Relaxed point defects in MoSi (P4/nmm)

Each is one defect in a periodic cell, named by the atoms that it adds and removes. Nearby atoms may have rearranged, and its site needn't be the most stable one. Unless it was free, the lattice is the bulk crystal's, which may come from another functional.

One interstitial H atom (HMo16Si16), relaxed in r2SCAN with the lattice free:
33
Lattice="0 0 11.1069 6.3529 0 16.6604 0 6.3529 -16.6604" pbc="T T T"
Si 0.832 3.993 -7.685
Mo 2.419 5.569 -6.426
Mo 0.822 3.972 -4.772
Si 2.397 5.559 -3.513
Si 0.832 3.971 -2.131
Mo 2.399 5.569 -0.873
Mo 0.828 0.806 0.775
Mo 0.822 3.992 0.782
Mo 3.996 3.972 0.782
Si 2.397 2.405 2.04
Si 2.42 5.559 2.04
Si 5.585 5.565 2.019
Si 0.837 0.806 3.398
Si 3.986 3.971 3.422
Mo 5.585 5.543 4.625
Mo 2.399 2.395 4.681
Mo 3.996 3.992 6.335
Mo 0.848 0.806 6.391
Si 2.42 2.405 7.594
Si 5.585 5.554 7.618
Si 0.825 0.806 8.997
Si 3.981 0.806 8.952
Si 3.986 3.993 8.976
Mo 2.419 2.395 10.234
Mo 5.585 2.421 10.179
Mo 5.585 5.563 10.241
Mo 3.97 0.806 11.944
Si 5.585 2.41 13.171
Si 3.992 0.806 14.55
Mo 5.585 2.401 15.794
Mo 3.99 0.806 17.435
Si 5.585 2.399 18.68
H 5.585 0.806 22.168
